Relaxed structures: amorphous Sn58Zn22In20 oxide

A learned potential made each cell by melting and quenching, and DFT then relaxed it at 0 K.

A cell of the glass, with its volume free (In8O64Sn22Zn8), relaxed in r2SCAN+rVV10:
102
Lattice="10.8519 0 0 0 10.8519 0 0 0 10.8519" pbc="T T T"
Zn 1.93 3.766 0.01
Sn 3.061 7.811 0.13
O 8.394 4.055 0.21
Sn 2.922 0.575 0.335
O 6.946 1.867 0.352
O 7.782 7.489 0.747
Sn 6.264 0.13 0.881
O 2.494 9.52 1.042
O 9.751 1.742 1.05
O 4.823 7.598 1.175
Zn 7.715 5.653 1.27
O 10.817 7.875 1.51
In 9.058 8.983 1.531
O 4.491 0.385 1.567
O 1.378 4.033 1.841
O 1.878 1.28 1.853
Sn 8.002 2.681 1.919
O 6.555 4.131 1.865
In 0.168 5.802 1.923
O 2.404 7.217 2.196
O 7.541 10.346 2.162
Sn 0.095 1.44 2.68
Sn 1.263 8.969 2.66
O 10.483 10.336 2.711
O 9.025 5.511 2.791
O 3.863 2.815 3.134
Sn 4.266 7.074 3.132
Zn 3.482 0.918 3.229
O 9.437 2.656 3.348
O 6.62 2.11 3.449
O 6.078 6.116 3.496
Sn 5.507 3.947 3.594
O 8.32 8.295 3.609
Sn 2.22 3.838 3.71
O 3.797 5.205 3.816
O 4.965 8.828 3.781
Zn 6.702 9.506 3.766
O 2.319 10.203 3.892
O 0.67 5.202 4.022
O 1.162 2.127 4.249
Sn 7.934 6.417 4.263
O 0.292 8.334 4.331
O 4.454 0.423 4.852
In 9.786 4.057 4.863
In 9.445 9.496 4.943
O 3.137 7.439 4.956
O 7.639 4.527 5.063
O 7.395 10.583 5.188
Sn 3.661 9.426 5.286
Sn 6.159 1.317 5.355
O 10.182 0.444 5.545
O 5.303 3.281 5.545
In 0.954 6.816 5.477
Zn 1.308 0.653 5.574
O 9.722 6.086 5.65
O 2.279 4.074 5.785
O 7.301 7.087 6.042
Zn 3.447 5.647 6.078
O 7.592 2.311 6.45
O 10.374 2.874 6.515
O 2.047 9.899 6.52
O 9.52 8.571 6.824
O 4.873 9.085 6.841
Sn 6.616 4.091 6.901
Sn 9.159 1.262 7.082
O 5.138 5.638 7.103
Zn 5.755 7.473 7.081
O 1.971 6.508 7.227
O 5.233 1.136 7.318
Sn 1.234 3.476 7.427
Sn 8.792 6.692 7.354
O 2.088 1.564 7.491
O 10.796 4.974 8.027
O 7.866 10.73 7.982
O 8.086 4.925 8.11
O 10.522 10.812 8.249
In 5.792 10.244 8.256
O 2.952 3.956 8.383
Sn 1.799 10.281 8.437
Sn 3.916 2.133 8.457
O 5.587 3.439 8.645
O 7.223 7.991 8.581
Sn 9.038 9.261 8.696
O 8.998 2.216 8.948
O 9.762 7.365 9.032
In 4.278 5.447 9.085
In 0.913 6.585 9.084
O 3.675 0.028 9.239
O 4.454 7.654 9.379
O 1.759 8.498 9.435
Sn 9.689 4.148 9.53
O 0.521 2.891 9.638
Sn 10.246 1.067 10.085
O 1.216 0.293 10.182
O 5.99 5.573 10.308
O 6.129 9.714 10.26
O 3.439 2.411 10.448
Zn 6.529 3.665 10.353
O 2.601 5.89 10.367
Sn 6.211 7.595 10.406
O 9.242 10.118 10.522
O 10.788 5.417 10.69

A cell of the glass, with its volume free (In8O64Sn22Zn8), relaxed in r2SCAN+rVV10:
102
Lattice="10.8441 0 0 0 10.8441 0 0 0 10.8441" pbc="T T T"
O 1.854 3.406 0.497
Sn 8.22 4.012 0.487
O 8.345 6.321 0.498
O 3.005 0.608 0.599
Sn 1.263 10.315 0.722
O 7.963 10.534 0.656
O 2.142 6.155 0.914
O 4.952 6.591 0.944
O 10.633 8.741 0.856
O 10.031 3.448 1.035
O 4.506 3.777 1.302
O 7.37 2.331 1.479
In 4.342 8.49 1.5
Sn 3.181 2.325 1.583
Zn 6.526 0.516 1.815
O 2.283 8.881 1.789
Sn 0.852 7.391 1.932
Sn 3.696 5.442 2.131
In 9.39 9.942 2.132
O 0.345 0.162 2.442
Zn 0.307 4.092 2.39
O 7.592 4.733 2.377
O 10.379 5.938 2.383
O 5.016 1.672 2.647
O 5.205 9.987 2.561
Sn 6.175 3.353 2.741
Sn 8.406 6.515 2.679
O 2.176 4.312 3.078
O 3.698 7.144 3.246
O 7.968 0.069 3.333
O 2.639 1.515 3.301
O 9.177 8.284 3.301
O 6.703 7.447 3.366
O 4.922 4.647 3.721
O 10.141 2.88 3.872
O 0.969 7.61 3.909
Sn 4.364 0.25 4.02
Sn 1.126 0.706 4.303
Sn 8.708 1.584 4.409
O 7.018 2.751 4.496
In 7.556 9.017 4.634
O 2.62 10.118 4.577
In 5.377 6.512 4.684
O 8.727 5.992 4.816
Sn 2.64 8.015 4.899
O 10.212 0.311 5.02
Zn 9.782 4.329 5.036
O 6.016 10.375 5.131
In 2.239 4.173 5.17
O 4.516 8.381 5.426
In 10.376 7.355 5.484
O 4.548 1.589 5.57
O 1.597 2.136 5.71
O 3.298 6.151 5.712
Zn 5.322 3.437 5.774
O 0.522 5.142 5.812
O 9.125 8.975 6.015
O 8.072 1.072 6.294
O 5.965 5.171 6.301
O 6.831 7.64 6.269
O 1.31 8.11 6.388
Sn 6.079 0.853 6.617
O 3.566 3.765 6.724
O 8.857 4.032 6.829
Sn 7.808 5.869 6.81
Sn 5.258 8.464 7.266
In 9.866 10.391 7.299
O 9.666 6.594 7.359
O 1.136 10.555 7.511
O 10.307 1.67 7.62
Sn 3.815 5.518 7.637
Sn 1.502 1.717 7.678
Zn 10.757 4.931 7.719
O 6.35 2.51 7.76
Sn 8.446 2.377 7.898
O 3.586 9.342 7.94
O 6.054 10.168 7.905
Sn 1.627 8.654 8.271
O 5.103 6.855 8.42
O 3.243 1.465 8.612
O 2.235 6.543 8.559
O 1.063 3.558 8.672
O 8.356 0.307 8.803
O 7.817 5.792 8.811
O 10.494 8.689 8.845
O 3.822 4.514 9.418
Sn 9.318 7.117 9.441
Zn 5.293 2.953 9.559
O 7.554 8.25 9.58
Sn 3.843 10.7 9.62
O 8.876 2.813 9.773
O 10.766 5.675 9.766
Sn 6.888 10.122 9.813
Sn 1.901 5.052 10.006
O 2.22 9.457 10.023
O 5.561 0.967 10.077
In 6.295 6.365 10.189
Zn 0.207 2.737 10.39
O 6.455 4.257 10.443
O 0.181 0.775 10.498
Zn 9.134 0.959 10.524
O 5.1 9.271 10.467

A cell of the glass, with its volume free (In6O62Sn22Zn9), relaxed in r2SCAN+rVV10:
99
Lattice="10.7576 0 0 0 10.7576 0 0 0 10.7576" pbc="T T T"
O 9.308 9.788 0.055
O 6.377 1.761 0.18
Sn 8.353 5.736 0.353
O 3.4 0.474 0.672
Sn 0.122 8.744 0.838
O 6.759 4.35 0.921
O 4.484 6.656 0.862
O 6.245 9.473 1.046
O 0.926 2.559 1.156
O 9.031 1.975 1.283
Sn 2.911 2.514 1.312
O 9.802 4.677 1.288
O 7.744 7.229 1.609
Sn 2.687 6.432 1.736
O 0.651 10.624 1.652
Zn 5.744 7.584 1.824
O 2.047 8.414 1.779
O 3.192 4.42 1.935
Sn 7.214 2.52 2.005
Sn 2.511 10.319 2.368
O 5.219 2.827 2.59
In 10.565 1.455 2.662
O 10.085 8.35 2.658
O 1.11 6.176 2.912
O 2.616 1.539 3.035
Zn 5.954 10.207 3
O 7.129 0.888 3.187
Sn 4.73 4.686 3.258
In 10.356 4.852 3.259
O 8.295 3.586 3.431
O 4.005 6.562 3.424
O 4.119 10.076 3.508
In 8.356 7.803 3.605
O 6.277 8.315 3.636
Zn 0.944 7.881 3.763
O 0.459 3.133 3.944
Zn 4.235 1.967 4.131
O 6.353 5.595 4.08
O 1.37 9.835 4.173
O 9.721 0.953 4.549
O 3.723 3.816 4.72
O 9.152 6.016 4.708
Zn 7.772 1.332 4.99
Sn 5.078 7.401 5.001
Sn 7.597 4.363 5.137
O 8.553 9.223 5.153
O 3.337 8.239 5.443
O 6.35 2.829 5.505
Sn 10.441 10.07 5.543
In 2.939 10.306 5.533
O 0.186 8.061 5.618
O 1.723 5.921 5.657
O 4.195 1.078 5.776
Sn 0.187 2.461 5.779
O 1.048 0.734 6.192
O 9.083 3.052 6.178
Sn 3.16 4.752 6.392
O 4.837 5.931 6.354
O 6.91 0.502 6.556
O 6.024 8.289 6.623
Sn 9.711 6.69 6.688
Sn 1.991 7.544 6.811
O 1.607 3.363 6.903
O 7.746 5.284 6.889
Sn 5.442 1.823 7.114
Sn 7.654 9.499 7.051
O 2.269 9.471 7.372
O 9.547 10.29 7.37
O 4.064 3.349 7.643
O 8.342 7.721 7.679
O 10.28 5.13 7.772
Zn 8.735 3.806 7.942
In 6.387 6.532 7.865
O 0.375 7.519 8.031
O 2.682 6.086 8.139
O 6.694 2.694 8.492
O 4.363 0.76 8.626
Sn 2.42 2.793 8.698
O 1.579 1.097 9.123
O 7.101 10.083 9.135
Zn 10.44 10.7 9.083
O 5.248 5.366 9.172
Sn 2.681 10.176 9.184
O 9.604 1.751 9.264
Sn 0.674 5.976 9.284
Zn 7.785 1.244 9.492
O 1.007 3.954 9.66
Zn 3.865 6.816 9.746
O 4.103 8.898 9.721
O 8.671 4.228 9.803
O 7.179 6.972 9.889
O 0.982 9.411 9.902
Sn 5.72 3.655 10.024
O 3.745 3.088 10.313
In 5.249 10.679 10.384
O 2.02 6.503 10.623
O 10.026 6.965 10.579
Sn 7.713 8.732 10.596
Sn 10.163 3.08 10.699

A cell of the glass, with its volume free (In8O62Sn21Zn8), relaxed in r2SCAN+rVV10:
99
Lattice="10.9818 0 0 0 10.9818 0 0 0 10.9818" pbc="T T T"
O 2.978 5.007 0.056
O 4.091 2.478 0.253
O 0.931 9.211 0.336
Sn 10.239 5.29 0.488
O 9.166 6.969 0.55
Sn 7.71 2.427 0.633
O 0.86 6.526 0.642
O 3.534 8.163 0.581
O 7.484 0.387 0.709
O 4.61 10.823 1.056
O 6.285 8.304 1.279
In 2.716 10.082 1.307
O 5.585 5.539 1.399
Zn 10.436 8.219 1.404
Zn 4.777 1.582 1.784
Zn 2.051 4.826 1.809
O 9.175 1.961 1.919
O 0.16 4.241 1.879
O 9.953 9.963 2.104
O 6.431 2.747 2.166
Sn 4.725 7.341 2.175
O 1.831 0.725 2.322
Sn 8.44 0.134 2.531
O 3.206 3.564 2.736
Zn 6.715 4.885 2.867
O 3.132 6.364 2.859
O 8.586 5.214 3.042
O 10.599 7.143 3.044
In 9.851 3.394 3.329
O 1.862 9.102 3.255
O 4.53 9.002 3.423
In 0.396 10.749 3.561
O 4.486 1.3 3.696
O 6.885 0.043 3.793
Sn 2.571 1.995 3.767
O 5.931 6.823 3.95
In 1.414 7.126 4.022
O 0.633 2.493 4.168
Zn 3.723 4.816 4.181
O 9.48 0.5 4.29
Sn 6.252 2.087 4.273
O 5.714 4.148 4.428
Sn 9.339 6.569 4.46
O 8.122 2.71 4.579
O 8.314 8.521 4.576
In 6.254 8.914 4.68
O 1.894 5.3 4.792
Sn 3.171 9.605 4.769
O 2.136 0.291 4.989
O 10.159 4.511 5.177
O 10.908 9.667 5.329
O 2.83 2.85 5.679
Sn 8.989 10.103 5.667
Sn 0.992 3.82 5.77
Sn 6.073 5.8 5.786
O 10.873 7.023 5.794
O 8.085 5.916 5.86
O 4.76 9.9 5.917
O 2.336 8.136 5.962
O 4.211 5.335 6.226
O 5.843 1.939 6.262
In 8.506 3.783 6.259
O 6.201 7.651 6.67
O 7.265 10.271 6.727
Zn 1.818 1.056 6.787
Zn 4.434 3.344 6.868
Zn 2.708 6.342 6.861
Sn 0.461 8.583 6.938
O 0.219 2.302 6.967
Sn 5.486 0.24 7.217
O 6.625 4.33 7.233
O 1.461 4.858 7.415
O 9.394 8.943 7.387
O 3.616 1.05 7.593
O 0.933 10.502 7.652
Sn 7.725 7.974 7.89
O 8.923 3.257 8.254
O 8.369 6.337 8.85
Sn 10.748 2.576 8.901
O 4.073 3.619 8.855
O 2.794 6.49 8.889
O 0.746 8.329 8.956
Sn 7.505 4.504 9.054
O 5.451 0.31 9.228
Sn 2.188 4.499 9.226
O 1.782 2.463 9.301
Sn 3.634 1.487 9.555
O 7.029 8.671 9.608
Sn 0.695 10.384 9.632
O 10.32 0.864 9.816
O 0.143 4.39 9.834
O 5.999 5.657 9.813
O 6.487 3.022 10.136
O 2.544 10.902 10.203
Sn 2.018 7.522 10.402
Sn 4.861 4.313 10.821
In 7.208 6.981 10.946
In 6.044 10.016 10.871
O 8.569 4.196 10.962

A cell of the glass, with its volume free (In8O64Sn22Zn8), relaxed in r2SCAN+rVV10:
102
Lattice="10.9199 0 0 0 10.9199 0 0 0 10.9199" pbc="T T T"
Zn 2.65 1.052 0.08
O 0.945 0.109 0.189
O 1.171 5.28 0.169
Sn 10.234 6.13 0.339
Sn 4.815 3.601 0.37
Zn 1.147 3.321 0.519
Zn 7.023 5.69 0.492
O 7.575 10.531 0.53
In 8.574 2.66 0.726
O 3.819 10.646 0.744
In 5.766 0.458 1.042
O 0.64 7.523 1.178
Sn 0.055 9.412 1.213
Zn 5.462 7.894 1.288
O 6.939 3.888 1.367
O 9.09 8.45 1.558
O 10.473 2.849 1.735
O 3.73 4.756 1.683
O 3.59 7.778 1.797
In 2.201 6.271 1.951
O 2.1 2.004 2.138
O 4.866 2.339 2.133
O 10.047 0.005 2.233
O 7.521 1.447 2.169
O 6.791 6.761 2.151
O 9.633 5.674 2.283
O 5.549 9.647 2.399
Sn 3.438 9.658 2.425
O 1.499 9.986 2.538
Zn 8.193 10.503 2.505
Sn 0.635 0.987 3.033
Sn 3.288 3.383 3.131
Sn 8.456 7.265 3.146
Sn 6.635 2.933 3.215
O 1.525 4.642 3.165
Sn 10.452 4.089 3.376
O 5.246 4.319 3.896
O 7.789 9.155 3.887
O 8.448 3.622 4.012
O 10.102 7.94 4.127
O 3.851 10.388 4.249
O 10.913 2.382 4.37
O 2.03 7.292 4.454
In 5.823 9.621 4.533
O 6.398 1.664 4.764
O 3.41 2.432 4.836
O 4.967 7.713 4.817
O 1.085 0.155 4.872
O 7.764 6.234 4.863
Sn 5.794 5.853 5.1
O 10.348 5.13 5.188
Sn 0.296 6.945 5.44
O 9.222 0.17 5.525
Zn 9.083 9.17 5.46
Sn 2.912 0.582 5.702
Zn 5.085 2.752 5.933
Sn 8.513 4.36 5.898
Sn 3.291 7.597 6.043
Sn 10.811 1.229 6.181
O 6.509 4.267 6.275
O 4.162 5.715 6.271
In 7.445 0.761 6.364
O 6.727 9.636 6.426
O 4.658 0.779 6.632
O 2.681 9.615 6.633
O 9.963 7.948 6.801
O 1.689 1.827 6.872
O 9.532 2.669 6.896
O 1.596 6.93 7.01
O 6.617 6.73 7.632
O 8.816 4.921 7.788
O 4.4 3.165 7.886
O 4.22 7.978 7.894
O 10.786 10.809 7.873
O 6.926 1.747 7.984
O 0.729 4.532 8.188
In 5.117 5.236 8.175
Sn 6.139 8.626 8.186
In 8.688 6.883 8.264
Zn 0.006 8.857 8.381
In 2.35 3.143 8.463
Sn 5.097 1.321 8.57
Sn 3.2 9.664 8.608
O 8.085 8.893 8.668
Sn 9.959 3.541 8.766
O 3.061 0.721 9.01
Sn 1.567 6.274 8.961
O 5.178 10.206 8.99
O 3.214 5.287 9.063
O 10.62 6.907 9.33
O 1.782 8.472 9.319
O 0.58 2.383 9.6
Sn 10.536 0.563 9.716
O 8.991 1.821 9.781
O 5.75 4.936 10.152
O 9.995 9.542 10.276
O 6.125 8.106 10.394
O 5.592 1.911 10.452
O 9.434 4.353 10.541
O 8.418 6.757 10.53
O 2.987 2.943 10.602
Sn 8.029 8.795 10.708

A cell of the glass, with its volume free (In8O64Sn22Zn8), relaxed in r2SCAN+rVV10:
102
Lattice="10.9904 0 0 0 10.9904 0 0 0 10.9904" pbc="T T T"
O 7.388 3.552 0.145
O 3.136 3.987 0.125
O 7.624 9.823 0.058
Sn 9.403 3.174 0.397
O 2.258 8.644 0.503
O 4.262 10.409 0.749
O 0.381 3.559 0.831
Sn 3.416 5.985 0.763
Zn 4.808 3.074 0.975
O 9.311 5.15 0.974
Sn 7.307 5.476 1.044
O 6.559 0.928 1.413
Zn 2.004 2.631 1.447
O 5.262 4.953 1.401
O 7.465 7.438 1.547
O 9.659 10.675 1.629
O 10.896 7.486 1.711
O 4.39 7.585 1.81
In 0.257 5.427 1.902
O 2.057 10.789 1.995
O 9.106 2.352 2.286
Sn 3.191 9.106 2.324
O 2.318 5.48 2.382
O 3.756 2.317 2.484
In 9.234 8.437 2.461
Zn 4.931 0.733 2.584
Sn 8.007 0.597 2.83
In 0.268 0.15 2.957
O 7.329 5.084 3.042
In 6.102 8.193 2.956
O 7.681 9.63 3.168
O 0.994 2.082 3.441
Zn 5.456 4.645 3.393
O 4.782 9.887 3.446
O 10.81 9.321 3.72
O 10.528 4.67 3.898
O 2.413 8.236 3.916
O 6.396 1.008 4.069
Zn 2.71 6.201 4.137
O 4.64 6.283 4.135
Sn 10.137 2.595 4.246
O 9.536 0.705 4.255
O 9.014 7.276 4.319
In 3.147 2.593 4.54
Sn 8.61 5.36 4.572
O 8.35 3.343 4.907
O 5.106 3.494 4.893
O 2.368 4.387 5.091
O 6.369 8.189 5.093
O 3.565 0.69 5.216
Sn 0.832 8.499 5.151
Sn 5.565 10.711 5.389
O 1.345 6.667 5.652
Sn 0.586 4.866 5.835
O 6.953 5.398 5.8
Sn 5.437 6.654 5.855
O 0.139 2.937 6.103
Sn 6.691 3.216 6.052
In 8.352 8.266 6.088
O 7.407 10.114 6.256
O 9.729 5.47 6.388
O 10.292 8.857 6.446
O 1.75 9.561 6.585
O 6.265 1.391 6.761
O 4.527 9.845 6.872
Sn 2.911 0.127 7.112
O 9.116 1.833 7.21
Sn 7.891 0.421 7.616
O 4.624 6.79 7.57
O 3.527 1.849 7.714
O 7.32 3.895 7.831
O 0.81 0.619 7.861
O 8.008 7.3 7.965
Zn 8.668 5.312 8.062
Sn 0.218 9.652 8.065
Sn 10.736 2.356 8.184
O 1.415 3.511 8.592
O 9.233 10.184 8.607
In 4.052 8.455 8.693
O 4.755 3.968 8.81
O 0.872 7.938 8.81
O 2.961 10.17 9.022
Zn 5.267 5.731 9.145
O 9.875 4.054 9.253
O 7.16 0.899 9.402
Sn 3.202 2.8 9.399
In 6.455 2.884 9.377
O 5.876 9.19 9.427
Sn 7.598 8.089 9.821
Zn 0.674 4.61 9.977
O 6.938 6.202 10.139
O 3.985 6.832 10.068
O 9.838 1.569 10.194
O 0.409 10.106 10.324
O 4.894 1.803 10.44
O 9.492 8.309 10.533
Sn 9.444 10.606 10.624
O 2.108 1.589 10.685
Sn 5.928 10.917 10.715
Sn 0.493 7.9 10.774
O 1.324 6.069 10.943
Sn 2.349 10.646 10.891
